Relaxed structures: In0.5625Al0.0625Ga0.375As/InAs0.25P0.75 on InP(001)

Each layer is strained to the substrate's lattice, and an alloy is one quasirandom cell.

A superlattice of the two layers (Al2As30Ga7In39P18), relaxed in r2SCAN:
96
Lattice="8.3226 0 0 0 8.3226 0 0 0 35.6822" pbc="T T T"
In 4.183 0.024 0.741
Al 4.192 4.143 0.69
In 8.287 4.18 0.741
In 8.298 8.304 0.778
As 2.19 4.163 2.103
As 6.129 4.081 2.212
As 2.089 8.312 2.289
As 6.23 0.09 2.375
In 2.093 2.144 3.747
Ga 6.224 2.146 3.728
In 2.108 6.168 3.765
In 6.215 6.188 3.772
As 4.27 2.181 5.212
As 8.21 2.189 5.185
As 0.001 6.135 5.31
As 4.16 6.141 5.359
In 4.198 0.043 6.719
In 8.281 0.037 6.712
Ga 4.199 4.116 6.719
Ga 8.283 4.123 6.703
As 2.079 4.054 8.023
As 6.243 4.154 8.136
As 2.086 0.104 8.221
As 6.23 8.318 8.332
Ga 2.097 2.138 9.559
Ga 6.231 2.13 9.577
In 2.104 6.184 9.579
Ga 6.231 6.184 9.59
As 0.005 2.115 10.876
As 4.162 2.201 10.956
As 8.221 6.224 10.995
As 4.275 6.127 11.077
In 4.2 0.043 12.465
In 8.277 0.051 12.471
Al 4.196 4.123 12.499
In 8.29 4.124 12.522
As 2.187 4.155 13.903
As 2.077 0.002 13.97
As 6.138 4.041 14.013
As 6.237 0.119 14.1
In 2.099 2.097 15.512
Ga 6.219 2.11 15.534
In 2.095 6.222 15.498
In 6.227 6.214 15.487
As 4.257 2.094 17
As 8.225 2.115 16.957
As 8.316 6.209 17.039
As 4.167 6.227 17.061
In 8.258 0.022 18.533
In 4.221 0.009 18.567
In 4.178 4.149 18.617
In 8.304 4.138 18.62
As 2.073 0.015 20.043
P 2.084 4.149 20.067
P 6.237 4.164 20.104
P 6.245 8.32 20.089
In 2.12 2.116 21.583
In 6.202 2.077 21.555
In 2.078 6.21 21.566
In 6.242 6.245 21.571
P 0 6.237 23.038
P 4.159 6.239 23.037
P 4.168 2.084 23.081
As 8.316 2.084 23.08
In 4.164 4.18 24.535
In 4.158 8.305 24.528
In 8.32 4.217 24.57
In 0.002 8.265 24.564
P 2.087 4.189 26.019
P 6.235 4.19 26.015
P 2.088 8.294 26.017
P 6.234 8.294 26.014
In 2.076 2.078 27.442
In 6.246 2.084 27.435
In 2.08 6.244 27.53
In 6.242 6.238 27.521
As 4.164 2.089 28.995
As 8.319 2.081 29.014
P 4.166 6.233 28.98
P 8.318 6.243 29.004
In 0.004 4.209 30.532
In 4.158 4.216 30.511
In 4.197 8.267 30.476
In 8.286 8.276 30.532
P 2.092 4.204 31.997
P 6.232 4.19 31.979
As 2.11 8.289 32.031
P 6.212 8.294 32.012
In 6.181 2.095 33.42
In 2.15 2.139 33.469
In 6.218 6.227 33.502
In 2.109 6.19 33.587
As 8.312 2.072 34.91
P 4.181 2.181 35.008
P 8.293 6.25 34.97
P 4.199 6.146 35.069
